Relaxed crystal structures

Y16Zr15SiO56 (R-3m), relaxed in r2SCAN:
{"group": "R-3m", "cell": {"a": 14.786, "c": 18.056}, "sites": [["Y", "3a", 0, 0, 0], ["Y", "9e", 0.5, 0, 0], ["Y", "18g", 0.25, 0, 0.5], ["Y", "18h", 0.0832, 0.9168, 0.1684], ["Zr", "9d", 0.5, 0, 0.5], ["Zr", "18f", 0.2502, 0, 0], ["Zr", "18h", 0.0815, 0.9185, 0.6634], ["Si", "3b", 0, 0, 0.5], ["O", "6c", 0, 0, 0.1251], ["O", "18h", 0.0597, 0.9403, 0.5539], ["O", "18h", 0.0735, 0.9265, 0.3013], ["O", "18h", 0.0954, 0.9046, 0.0284], ["O", "18h", 0.0951, 0.9049, 0.7786], ["O", "18h", 0.1656, 0.8344, 0.4594], ["O", "36i", 0.0225, 0.261, 0.8862], ["O", "36i", 0.0241, 0.2609, 0.6334]]}

Y15GaZr16O56 (R-3m), relaxed in r2SCAN:
{"group": "R-3m", "cell": {"a": 14.876, "c": 18.017}, "sites": [["Y", "9d", 0.5, 0, 0.5], ["Y", "18f", 0.2486, 0, 0], ["Y", "18h", 0.0849, 0.9151, 0.6607], ["Ga", "3b", 0, 0, 0.5], ["Zr", "3a", 0, 0, 0], ["Zr", "9e", 0.5, 0, 0], ["Zr", "18g", 0.2523, 0, 0.5], ["Zr", "18h", 0.0828, 0.9172, 0.1682], ["O", "6c", 0, 0, 0.3985], ["O", "18h", 0.071, 0.929, 0.8028], ["O", "18h", 0.0716, 0.9284, 0.0536], ["O", "18h", 0.0927, 0.9073, 0.284], ["O", "18h", 0.0996, 0.9004, 0.5286], ["O", "18h", 0.1658, 0.8342, 0.7065], ["O", "36i", 0.0207, 0.259, 0.1366], ["O", "36i", 0.0234, 0.2629, 0.3864]]}

Y16Zr15SnO56 (R-3m), relaxed in r2SCAN:
{"group": "R-3m", "cell": {"a": 14.835, "c": 18.165}, "sites": [["Y", "3a", 0, 0, 0], ["Y", "9e", 0.5, 0, 0], ["Y", "18g", 0.25, 0, 0.5], ["Y", "18h", 0.0833, 0.9167, 0.1667], ["Zr", "9d", 0.5, 0, 0.5], ["Zr", "18f", 0.2499, 0, 0], ["Zr", "18h", 0.0831, 0.9169, 0.6665], ["Sn", "3b", 0, 0, 0.5], ["O", "6c", 0, 0, 0.125], ["O", "18h", 0.0704, 0.9296, 0.5533], ["O", "18h", 0.072, 0.928, 0.3031], ["O", "18h", 0.0949, 0.9051, 0.03], ["O", "18h", 0.0949, 0.9051, 0.78], ["O", "18h", 0.1666, 0.8334, 0.4585], ["O", "36i", 0.0233, 0.2617, 0.8867], ["O", "36i", 0.0237, 0.2617, 0.6362]]}

Y15AlZr16O56 (R-3m), relaxed in r2SCAN:
{"group": "R-3m", "cell": {"a": 14.857, "c": 18.02}, "sites": [["Y", "9d", 0.5, 0, 0.5], ["Y", "18f", 0.2488, 0, 0], ["Y", "18h", 0.0842, 0.9158, 0.6601], ["Al", "3b", 0, 0, 0.5], ["Zr", "3a", 0, 0, 0], ["Zr", "9e", 0.5, 0, 0], ["Zr", "18g", 0.2517, 0, 0.5], ["Zr", "18h", 0.0828, 0.9172, 0.1681], ["O", "6c", 0, 0, 0.4006], ["O", "18h", 0.0712, 0.9288, 0.8034], ["O", "18h", 0.0716, 0.9284, 0.0535], ["O", "18h", 0.0924, 0.9076, 0.2841], ["O", "18h", 0.0979, 0.9021, 0.5283], ["O", "18h", 0.1656, 0.8344, 0.7066], ["O", "36i", 0.0216, 0.2598, 0.1367], ["O", "36i", 0.0234, 0.2628, 0.3865]]}

Y16Zr15GeO56 (R-3m), relaxed in r2SCAN:
{"group": "R-3m", "cell": {"a": 14.798, "c": 18.113}, "sites": [["Y", "3a", 0, 0, 0], ["Y", "9e", 0.5, 0, 0], ["Y", "18g", 0.2488, 0, 0.5], ["Y", "18h", 0.0833, 0.9167, 0.1673], ["Zr", "9d", 0.5, 0, 0.5], ["Zr", "18f", 0.2502, 0, 0], ["Zr", "18h", 0.0821, 0.9179, 0.6652], ["Ge", "3b", 0, 0, 0.5], ["O", "6c", 0, 0, 0.125], ["O", "18h", 0.064, 0.936, 0.5539], ["O", "18h", 0.073, 0.927, 0.3016], ["O", "18h", 0.0952, 0.9048, 0.0291], ["O", "18h", 0.0949, 0.9051, 0.7794], ["O", "18h", 0.1658, 0.8342, 0.459], ["O", "36i", 0.0229, 0.2613, 0.8865], ["O", "36i", 0.024, 0.2611, 0.6345]]}

Y16Zr15TiO56 (R-3m), relaxed in r2SCAN:
{"group": "R-3m", "cell": {"a": 14.807, "c": 18.136}, "sites": [["Y", "3a", 0, 0, 0], ["Y", "9e", 0.5, 0, 0], ["Y", "18g", 0.2487, 0, 0.5], ["Y", "18h", 0.0834, 0.9166, 0.167], ["Zr", "9d", 0.5, 0, 0.5], ["Zr", "18f", 0.2502, 0, 0], ["Zr", "18h", 0.0824, 0.9176, 0.6657], ["Ti", "3b", 0, 0, 0.5], ["O", "6c", 0, 0, 0.125], ["O", "18h", 0.0666, 0.9334, 0.5537], ["O", "18h", 0.0726, 0.9274, 0.3019], ["O", "18h", 0.0952, 0.9048, 0.0293], ["O", "18h", 0.0951, 0.9049, 0.7795], ["O", "18h", 0.166, 0.834, 0.4588], ["O", "36i", 0.0229, 0.2613, 0.8865], ["O", "36i", 0.0236, 0.2611, 0.6352]]}

Y15ScZr16O56 (R-3m), relaxed in r2SCAN:
{"group": "R-3m", "cell": {"a": 14.826, "c": 18.127}, "sites": [["Y", "9d", 0.5, 0, 0.5], ["Y", "18f", 0.2496, 0, 0], ["Y", "18h", 0.0832, 0.9168, 0.6638], ["Sc", "3b", 0, 0, 0.5], ["Zr", "3a", 0, 0, 0], ["Zr", "9e", 0.5, 0, 0], ["Zr", "18g", 0.2494, 0, 0.5], ["Zr", "18h", 0.0832, 0.9168, 0.1672], ["O", "6c", 0, 0, 0.3835], ["O", "18h", 0.0717, 0.9283, 0.0534], ["O", "18h", 0.0719, 0.9281, 0.8039], ["O", "18h", 0.0939, 0.9061, 0.2815], ["O", "18h", 0.0939, 0.9061, 0.53], ["O", "18h", 0.1663, 0.8337, 0.7079], ["O", "36i", 0.0234, 0.262, 0.3867], ["O", "36i", 0.024, 0.2622, 0.1369]]}

Y16HfZr15O56 (R-3m), relaxed in r2SCAN:
{"group": "R-3m", "cell": {"a": 14.836, "c": 18.177}, "sites": [["Y", "3a", 0, 0, 0], ["Y", "9e", 0.5, 0, 0], ["Y", "18g", 0.25, 0, 0.5], ["Y", "18h", 0.0833, 0.9167, 0.1667], ["Hf", "3b", 0, 0, 0.5], ["Zr", "9d", 0.5, 0, 0.5], ["Zr", "18f", 0.25, 0, 0], ["Zr", "18h", 0.0832, 0.9168, 0.6667], ["O", "6c", 0, 0, 0.125], ["O", "18h", 0.0709, 0.9291, 0.5537], ["O", "18h", 0.0718, 0.9282, 0.303], ["O", "18h", 0.095, 0.905, 0.03], ["O", "18h", 0.0949, 0.9051, 0.7801], ["O", "18h", 0.1665, 0.8335, 0.4584], ["O", "36i", 0.0234, 0.2616, 0.6365], ["O", "36i", 0.0233, 0.2617, 0.8867]]}
